Relaxed structures from a DFT study of Sn on Si's site in SiC (P63mc)

They can include metastable forms and reference structures, such as a clean host or a free molecule. Learned potentials proposed many of the starting structures, and made any amorphous part.

A periodic cell (C48Si47Sn), relaxed in r2SCAN:
96
Lattice="0 0 10.0772 9.2335 5.3309 0 0 10.6619 0" pbc="T T T"
Sn 0.002 0.001 0.006
Si 3.079 5.332 0
Si 6.156 10.662 0
C 1.537 2.665 1.887
C 4.616 2.666 1.883
C -0.001 5.33 1.883
C 3.077 5.331 1.886
C 6.156 5.33 1.887
C 1.538 7.997 1.887
C 4.616 7.997 1.883
C 7.695 7.996 1.886
C 3.076 10.661 1.887
C 6.155 10.662 1.886
C 7.693 13.328 1.887
C -0.001 0 2.1
Si 3.077 1.777 2.518
Si 1.537 4.445 2.516
Si 4.612 4.441 2.516
Si 3.079 7.106 2.516
Si 6.153 7.108 2.518
Si 4.618 9.772 2.516
Si 7.692 9.776 2.516
Si 6.151 12.437 2.516
Si 9.231 12.437 2.518
Si 7.674 4.431 2.565
Si 9.232 7.129 2.565
Si 1.556 9.762 2.565
C -0.001 1.794 4.448
C 3.075 1.776 4.412
C 1.538 4.449 4.407
C 4.611 4.439 4.407
C 7.679 4.434 4.448
C -0.001 7.11 4.412
C 3.083 7.105 4.407
C 6.157 7.107 4.412
C 1.553 9.764 4.448
C 4.622 9.77 4.407
C 7.694 9.78 4.407
C 6.149 12.436 4.407
Si 1.544 2.679 5.04
Si 4.615 2.665 5.035
Si 0 5.333 5.035
Si 3.078 5.331 5.032
Si 6.143 5.329 5.039
Si 1.548 7.986 5.04
Si 4.619 7.996 5.035
Si 7.691 8.01 5.04
Si 3.091 10.659 5.04
Si 6.156 10.662 5.032
Si 7.686 13.317 5.04
Si 0 0 5.051
C 1.546 2.682 6.916
C 4.617 2.666 6.923
C 0 5.331 6.923
C 3.079 5.331 6.918
C 6.139 5.329 6.915
C 1.55 7.982 6.916
C 4.616 7.997 6.923
C 7.688 8.013 6.916
C 3.096 10.66 6.916
C 6.156 10.662 6.918
C 7.684 13.313 6.915
C 0 0 6.954
Si 1.573 0.908 7.527
Si 7.663 6.239 7.526
Si 0.001 8.848 7.526
Si 0.001 3.554 7.552
Si 3.085 3.561 7.557
Si 6.157 3.555 7.552
Si 1.543 6.21 7.557
Si 4.609 6.223 7.557
Si 3.078 8.885 7.552
Si 6.15 8.892 7.556
Si 7.693 11.542 7.557
Si 4.627 11.553 7.557
C 1.711 0.987 9.385
C 0.001 3.546 9.449
C 6.165 3.56 9.448
C 7.528 6.317 9.385
C 0.001 8.692 9.385
C 3.071 8.89 9.449
C 3.103 3.578 9.451
C 1.548 6.187 9.45
C 4.588 6.23 9.45
C 6.132 8.909 9.45
C 7.689 11.52 9.45
C 4.65 11.56 9.45
Si 1.57 2.702 10.071
Si 4.624 2.67 10.073
Si 0 5.323 10.073
Si 6.111 5.34 10.071
Si 1.555 7.953 10.07
Si 4.61 8.001 10.073
Si 7.664 8.033 10.07
Si 3.125 10.671 10.071
Si 7.679 13.284 10.071

A periodic cell (C48Si47Sn, charge +2), relaxed in r2SCAN:
96
Lattice="0 0 10.0772 9.2335 5.3309 0 0 10.6619 0" pbc="T T T"
Si 3.076 5.283 0.012
Si 0 5.423 0.01
Si 1.579 7.907 0.002
Si 4.657 7.964 0.023
Si 6.158 10.608 0.012
Si 7.652 13.234 0.002
Si 4.574 13.291 0.023
Si 5.986 5.176 0.106
Si 3.218 10.519 0.097
Sn 9.218 15.701 0.191
C 1.522 2.665 1.88
C 3.083 5.317 1.89
C 6.169 5.323 1.917
C 1.542 7.991 1.89
C 4.623 7.986 1.897
C 7.71 7.996 1.878
C 6.146 10.648 1.889
C 3.06 10.655 1.914
C 9.232 10.687 1.889
C 4.608 13.317 1.897
C 7.687 13.32 1.891
C 9.23 15.973 2.186
Si 3.059 1.786 2.53
Si 1.528 4.453 2.521
Si 3.082 7.092 2.53
Si 6.169 7.118 2.528
Si 7.701 9.784 2.521
Si 6.145 12.422 2.53
Si 9.231 12.441 2.539
Si 4.592 4.422 2.555
Si 9.231 7.133 2.574
Si 1.566 9.732 2.613
Si 4.633 9.754 2.551
Si 7.66 15.061 2.616
C 3.067 1.777 4.418
C 4.622 4.44 4.438
C 1.536 4.459 4.403
C 3.085 7.096 4.414
C 6.163 7.108 4.417
C 9.231 7.121 4.439
C 4.607 9.77 4.436
C 7.694 9.791 4.403
C 6.144 12.427 4.414
C 9.231 12.456 4.42
C 1.569 9.749 4.456
C 7.66 15.079 4.458
Si 1.533 2.691 5.026
Si -0.001 5.349 5.03
Si 3.078 5.328 5.044
Si 1.554 7.979 5.048
Si 4.617 7.987 5.044
Si 7.698 8.023 5.024
Si -0.001 10.637 4.997
Si 6.153 10.659 5.043
Si 4.614 13.318 5.046
Si 7.676 13.309 5.05
Si 6.159 5.336 5.068
Si 3.074 10.667 5.066
C 0.001 10.605 6.844
C 1.53 2.708 6.887
C 3.092 5.325 6.933
C -0.001 5.367 6.913
C 1.559 7.978 6.918
C 4.613 7.993 6.936
C 7.7 8.041 6.886
C 6.139 10.656 6.933
C 4.618 13.326 6.937
C 7.672 13.307 6.919
C 6.188 5.352 6.977
C 3.047 10.682 6.971
Si 1.456 0.929 7.453
Si 3.074 3.546 7.544
Si 0.001 3.612 7.541
Si 7.784 6.263 7.452
Si 3.072 8.886 7.546
Si 6.159 8.876 7.543
Si 6.161 14.216 7.547
Si 9.232 14.158 7.493
Si 1.555 6.214 7.552
Si 4.629 6.217 7.553
Si 4.604 11.547 7.552
Si 7.678 11.543 7.552
C 0.88 1.233 9.204
C 8.387 6.582 9.192
C 3.066 3.513 9.448
C 0.007 3.751 9.443
C 1.595 6.196 9.447
C 6.17 8.838 9.445
C 7.637 11.519 9.448
C 9.23 13.907 9.351
C 4.645 6.197 9.459
C 3.083 8.852 9.451
C 4.577 11.523 9.457
C 6.149 14.177 9.453
Si 1.45 2.785 10.075
Si 7.797 8.116 10.074

A periodic cell (C48Si47Sn), relaxed in r2SCAN:
96
Lattice="0 0 10.0772 9.2335 5.3309 0 0 10.6619 0" pbc="T T T"
Si 0 5.327 0.001
Si 6.159 5.332 0.001
Si 3.075 10.663 0.001
C 1.708 2.763 1.819
C 7.525 8.092 1.818
C 9.232 15.798 1.819
C 6.163 5.335 1.89
C 3.102 5.353 1.884
C 1.544 7.96 1.885
C 4.584 8.008 1.885
C 3.067 10.666 1.89
C 6.127 10.683 1.885
C 9.232 10.65 1.89
C 4.648 13.337 1.885
C 7.688 13.294 1.885
Sn 0 1.776 2.521
Si 4.623 4.446 2.517
Si 1.572 4.475 2.513
Si 3.076 7.107 2.517
Si 6.108 7.12 2.513
Si 1.548 9.725 2.513
Si 4.604 9.778 2.517
Si 7.657 9.805 2.513
Si 6.153 12.438 2.517
Si 9.231 12.426 2.517
Si 3.122 12.451 2.513
Si 7.681 15.057 2.513
C 3.076 1.78 4.412
C 1.542 4.439 4.412
C 4.619 4.443 4.411
C 3.077 7.108 4.409
C 6.156 7.111 4.412
C 1.534 9.771 4.411
C 4.613 9.775 4.411
C 7.69 9.77 4.411
C 6.155 12.438 4.409
C 9.232 12.435 4.411
C 7.698 15.102 4.412
C -0.001 1.776 4.622
Si 4.62 2.667 5.035
Si 0 5.327 5.035
Si 3.082 5.333 5.035
Si 6.158 5.332 5.035
Si 1.539 7.991 5.035
Si 4.613 7.998 5.035
Si 3.075 10.663 5.035
Si 6.152 10.664 5.035
Si 7.694 13.322 5.035
Si 1.558 2.676 5.086
Si 7.676 8.007 5.085
Si 0 10.639 5.085
C 0 5.328 6.924
C 3.083 5.335 6.92
C 6.158 5.332 6.924
C 1.54 7.989 6.919
C 4.61 7.998 6.92
C 3.075 10.662 6.924
C 6.15 10.667 6.92
C 4.623 13.329 6.92
C 7.693 13.32 6.92
C 1.557 2.675 6.961
C 7.677 8.006 6.961
C 0 10.641 6.961
Si 0.001 3.556 7.566
Si 3.099 3.566 7.558
Si 1.542 6.214 7.554
Si 4.621 6.224 7.555
Si 7.693 6.218 7.566
Si 0.001 8.861 7.558
Si 3.073 8.884 7.554
Si 6.136 8.897 7.558
Si 1.542 11.549 7.567
Si 7.693 11.545 7.554
Si 4.614 11.555 7.554
Si 6.162 14.216 7.554
C 3.108 3.571 9.434
C 1.544 6.21 9.449
C 4.625 6.228 9.45
C 0.002 8.852 9.434
C 3.069 8.886 9.449
C 6.128 8.902 9.434
C 7.692 11.542 9.45
C 4.611 11.558 9.449
C 6.167 14.218 9.449
C 1.539 0.889 9.459
C 0.001 3.553 9.459
C 7.697 6.221 9.459
Si 1.572 2.684 10.043
Si 7.662 8.015 10.042
Si 0 10.624 10.043
Si 4.628 2.672 10.074
Si 3.089 5.337 10.074
Si 1.539 7.983 10.074
Si 4.606 8.003 10.075
Si 6.144 10.668 10.075
Si 7.695 13.315 10.074

A periodic cell (C92Si91Sn), relaxed in r2SCAN:
184
Lattice="1.5389 7.9964 10.0772 10.7724 7.9964 0 -9.2335 10.6619 0" pbc="T T T"
Si -3.087 5.336 -0.001
Si -0.001 5.328 0.004
Si 3.087 5.336 -0.001
Si 6.159 5.333 0.005
Si -4.62 7.997 0.004
Si -1.542 7.991 0.009
Si 1.539 7.991 0.009
Si 4.618 7.999 0.004
Si 7.695 7.995 0.002
Si -6.156 10.661 0.004
Si -3.08 10.658 0.008
Si -0.003 10.654 0.01
Si 3.073 10.658 0.007
Si -4.608 13.329 0.004
Si -1.539 13.322 0.009
Si 1.539 13.321 0.006
Si 4.616 13.323 0.005
Si -0.001 15.98 0.001
Si 3.08 15.982 0.002
C 1.703 2.76 1.824
C 9.068 10.756 1.823
C 1.539 18.465 1.823
C 0 5.326 1.894
C 3.102 5.359 1.889
C -4.625 8.002 1.892
C -1.542 7.994 1.896
C 1.54 7.993 1.897
C 4.622 8.005 1.892
C 7.7 7.996 1.893
C -6.162 10.665 1.894
C -3.081 10.656 1.896
C -0.004 10.656 1.897
C 3.066 10.658 1.894
C 6.121 10.665 1.888
C -4.58 13.33 1.891
C -1.533 13.315 1.895
C 1.54 13.316 1.894
C 4.616 13.317 1.893
C 7.671 13.356 1.889
C -3.07 15.995 1.892
C -0.012 15.956 1.89
C 3.09 15.957 1.891
Si -1.575 4.476 2.515
Si 1.575 4.476 2.516
Si -3.089 7.12 2.523
Si -0.001 7.106 2.524
Si 3.089 7.12 2.523
Si 6.158 7.11 2.523
Si -4.623 9.773 2.523
Si -1.542 9.769 2.525
Si 1.533 9.77 2.525
Si 4.602 9.776 2.522
Si 7.647 9.783 2.515
Sn 10.772 9.771 2.526
Si -3.063 12.433 2.523
Si 0.003 12.432 2.525
Si 3.077 12.433 2.524
Si 6.149 12.439 2.522
Si -6.109 12.451 2.518
Si -4.605 15.108 2.521
Si -1.543 15.087 2.523
Si 1.539 15.089 2.523
Si 4.621 15.088 2.522
Si -0.012 17.719 2.517
Si 3.089 17.72 2.518
C 1.541 4.436 4.416
C -0.002 7.105 4.418
C 3.079 7.106 4.418
C -4.621 9.771 4.416
C -1.541 9.77 4.419
C 1.537 9.77 4.419
C 4.615 9.772 4.418
C 7.696 9.774 4.415
C -6.158 12.44 4.417
C -3.077 12.436 4.418
C -0.001 12.435 4.419
C 3.077 12.436 4.418
C 6.154 12.437 4.417
C 9.229 12.433 4.415
C -4.614 15.103 4.416
C -1.54 15.101 4.417
C 1.538 15.099 4.419
C 4.615 15.102 4.416
C 7.691 15.104 4.418
C -3.078 17.769 4.418
C 0.003 17.766 4.418
C 3.072 17.767 4.418
C 1.538 20.432 4.62
Si -0.003 5.325 5.036
Si -1.541 7.994 5.042
Si 1.538 7.993 5.041
Si 4.617 7.996 5.043
Si -3.082 10.659 5.039
Si -0.002 10.659 5.043
Si 3.076 10.66 5.042
Si 6.155 10.661 5.04
Si -4.615 13.326 5.042
Si -1.539 13.326 5.04
Si 1.538 13.323 5.043
Si 4.615 13.327 5.04
Si 7.691 13.326 5.043
Si -6.151 15.99 5.04
Si -3.077 15.992 5.041
Si 0 15.988 5.044
Si 3.075 15.988 5.044
Si 6.152 15.992 5.042
Si -1.539 18.657 5.04
Si 4.613 18.656 5.04
Si 9.216 10.668 5.09
Si 1.537 18.636 5.093
Si 3.093 21.33 5.091
C 1.539 7.991 6.929
C -3.084 10.659 6.923
C -0.004 10.661 6.931
C 3.079 10.661 6.931
C 6.159 10.661 6.926
C -4.615 13.325 6.931
C -1.541 13.328 6.925
C 1.538 13.324 6.932
C 4.619 13.329 6.925
C 7.693 13.327 6.932
C 10.77 13.32 6.922
C -6.15 15.987 6.926
C -3.078 15.993 6.93
C -0.001 15.988 6.934
C 3.076 15.988 6.934
C 6.154 15.994 6.93
C 9.233 15.991 6.929
C -4.616 18.658 6.93
C -1.54 18.656 6.931
C 4.613 18.656 6.93
C 1.537 18.638 6.967
C -0.014 21.327 6.965
C 3.092 21.328 6.965
Si -1.551 11.554 7.548
Si 4.625 11.554 7.549
Si -7.694 16.867 7.548
Si -0.001 8.882 7.56
Si 3.078 8.883 7.561
Si 1.538 11.548 7.561
Si 7.689 11.554 7.576
Si -3.078 14.216 7.56
Si -0.002 14.211 7.562
Si 3.079 14.211 7.561
Si 6.156 14.218 7.56
Si 9.235 14.214 7.559
Si -4.617 16.882 7.56
Si -1.539 16.879 7.563
Si 1.537 16.868 7.58
Si 4.615 16.879 7.563
Si 7.694 16.881 7.559
Si -3.078 19.547 7.562
Si -0.004 19.541 7.575
Si 3.078 19.541 7.574
Si 6.152 19.544 7.56
Si 1.538 22.21 7.572
Si 4.625 22.212 7.575
C -1.564 11.562 9.429
C 4.639 11.562 9.43
C 3.078 24.849 9.429
C 3.077 8.884 9.457
C 1.538 11.547 9.458
C -3.084 14.219 9.453
C -0.002 14.213 9.457
C 3.08 14.212 9.457
C 6.162 14.221 9.453
C 9.237 14.214 9.454
C -4.619 16.881 9.455
C -1.54 16.879 9.458
C 1.537 16.871 9.469
C 4.614 16.878 9.458
C 7.695 16.882 9.454
C 10.773 16.88 9.456
C -3.077 19.547 9.457
C -0.003 19.541 9.466
C 3.075 19.54 9.464
C 6.147 19.545 9.454
C -1.536 22.215 9.464
C 1.538 22.203 9.461
C 4.62 22.206 9.463
Si -0.033 10.678 10.046
Si 3.109 10.679 10.047
Si 3.078 26.616 10.046
Si 7.684 18.66 10.076

A periodic cell (C48Si47Sn), relaxed in HSE06:
96
Lattice="0 0 10.0772 9.2335 5.3309 0 0 10.6619 0" pbc="T T T"
Si 0 5.327 0
Si 6.158 5.332 0
Si 3.075 10.663 0
C 1.694 2.755 1.825
C 7.539 8.085 1.824
C 9.232 15.813 1.824
C 6.164 5.335 1.89
C 3.101 5.352 1.885
C 1.544 7.963 1.885
C 4.586 8.007 1.885
C 3.068 10.666 1.89
C 6.129 10.683 1.885
C 9.232 10.651 1.89
C 4.647 13.337 1.885
C 7.688 13.296 1.885
Sn -0.001 1.776 2.522
Si 4.624 4.447 2.517
Si 1.572 4.471 2.512
Si 3.076 7.107 2.516
Si 6.112 7.122 2.512
Si 1.545 9.728 2.512
Si 4.605 9.778 2.517
Si 7.658 9.801 2.512
Si 6.154 12.438 2.516
Si 9.232 12.426 2.517
Si 3.119 12.453 2.512
Si 7.685 15.059 2.512
C 3.076 1.781 4.412
C 1.541 4.438 4.412
C 4.618 4.443 4.412
C -0.001 7.104 4.412
C 3.077 7.107 4.409
C 6.156 7.112 4.412
C 1.533 9.772 4.412
C 4.613 9.774 4.411
C 7.69 9.769 4.412
C 6.155 12.438 4.409
C 7.698 15.103 4.412
C 9.232 7.107 4.607
Si 4.621 2.667 5.035
Si -0.001 5.327 5.034
Si 3.081 5.333 5.035
Si 6.158 5.332 5.034
Si 1.539 7.992 5.035
Si 4.612 7.998 5.035
Si 3.075 10.663 5.034
Si 6.152 10.664 5.035
Si 7.694 13.322 5.035
Si 1.554 2.674 5.084
Si 7.678 8.005 5.084
Si 0 10.643 5.084
C 0 5.327 6.924
C 3.083 5.334 6.92
C 6.158 5.332 6.923
C 1.54 7.99 6.92
C 4.611 7.998 6.92
C 3.075 10.664 6.924
C 6.151 10.665 6.92
C 4.623 13.329 6.92
C 7.694 13.321 6.92
C 1.555 2.675 6.959
C 7.678 8.005 6.959
C 0 10.643 6.959
Si 0 3.556 7.568
Si 3.097 3.564 7.559
Si 1.542 6.215 7.554
Si 4.62 6.224 7.554
Si 7.693 6.218 7.567
Si 0.001 8.864 7.559
Si 3.074 8.885 7.554
Si 6.137 8.895 7.559
Si 1.542 11.549 7.568
Si 7.693 11.545 7.553
Si 4.615 11.555 7.554
Si 6.162 14.215 7.554
C 3.106 3.57 9.435
C 1.543 6.211 9.449
C 4.623 6.226 9.449
C 0.002 8.854 9.434
C 3.07 8.886 9.449
C 6.13 8.901 9.434
C 7.693 11.543 9.449
C 4.612 11.558 9.449
C 6.166 14.218 9.449
C 1.539 0.89 9.46
C 0.001 3.552 9.46
C 7.697 6.22 9.46
Si 1.571 2.684 10.047
Si 7.662 8.014 10.047
Si 0 10.625 10.047
Si 4.627 2.672 10.074
Si 3.088 5.336 10.074
Si 1.539 7.984 10.074
Si 4.607 8.002 10.074
Si 6.145 10.667 10.074
Si 7.695 13.316 10.074

A periodic cell (C48Si47Sn), relaxed in DD-RSH-CAM:
96
Lattice="0 0 10.0772 9.2335 5.3309 0 0 10.6619 0" pbc="T T T"
Si 0 5.327 0.001
Si 6.159 5.332 0.001
Si 3.075 10.663 0.001
C 1.708 2.763 1.819
C 7.525 8.092 1.818
C 9.232 15.798 1.819
C 6.163 5.335 1.89
C 3.102 5.353 1.884
C 1.544 7.96 1.885
C 4.584 8.008 1.885
C 3.067 10.666 1.89
C 6.127 10.683 1.885
C 9.232 10.65 1.89
C 4.648 13.337 1.885
C 7.688 13.294 1.885
Sn 0 1.776 2.521
Si 4.623 4.446 2.517
Si 1.572 4.475 2.513
Si 3.076 7.107 2.517
Si 6.108 7.12 2.513
Si 1.548 9.725 2.513
Si 4.604 9.778 2.517
Si 7.657 9.805 2.513
Si 6.153 12.438 2.517
Si 9.231 12.426 2.517
Si 3.122 12.451 2.513
Si 7.681 15.057 2.513
C 3.076 1.78 4.412
C 1.542 4.439 4.412
C 4.619 4.443 4.411
C 3.077 7.108 4.409
C 6.156 7.111 4.412
C 1.534 9.771 4.411
C 4.613 9.775 4.411
C 7.69 9.77 4.411
C 6.155 12.438 4.409
C 9.232 12.435 4.411
C 7.698 15.102 4.412
C -0.001 1.776 4.622
Si 4.62 2.667 5.035
Si 0 5.327 5.035
Si 3.082 5.333 5.035
Si 6.158 5.332 5.035
Si 1.539 7.991 5.035
Si 4.613 7.998 5.035
Si 3.075 10.663 5.035
Si 6.152 10.664 5.035
Si 7.694 13.322 5.035
Si 1.558 2.676 5.086
Si 7.676 8.007 5.085
Si 0 10.639 5.085
C 0 5.328 6.924
C 3.083 5.335 6.92
C 6.158 5.332 6.924
C 1.54 7.989 6.919
C 4.61 7.998 6.92
C 3.075 10.662 6.924
C 6.15 10.667 6.92
C 4.623 13.329 6.92
C 7.693 13.32 6.92
C 1.557 2.675 6.961
C 7.677 8.006 6.961
C 0 10.641 6.961
Si 0.001 3.556 7.566
Si 3.099 3.566 7.558
Si 1.542 6.214 7.554
Si 4.621 6.224 7.555
Si 7.693 6.218 7.566
Si 0.001 8.861 7.558
Si 3.073 8.884 7.554
Si 6.136 8.897 7.558
Si 1.542 11.549 7.567
Si 7.693 11.545 7.554
Si 4.614 11.555 7.554
Si 6.162 14.216 7.554
C 3.108 3.571 9.434
C 1.544 6.21 9.449
C 4.625 6.228 9.45
C 0.002 8.852 9.434
C 3.069 8.886 9.449
C 6.128 8.902 9.434
C 7.692 11.542 9.45
C 4.611 11.558 9.449
C 6.167 14.218 9.449
C 1.539 0.889 9.459
C 0.001 3.553 9.459
C 7.697 6.221 9.459
Si 1.572 2.684 10.043
Si 7.662 8.015 10.042
Si 0 10.624 10.043
Si 4.628 2.672 10.074
Si 3.089 5.337 10.074
Si 1.539 7.983 10.074
Si 4.606 8.003 10.075
Si 6.144 10.668 10.075
Si 7.695 13.315 10.074
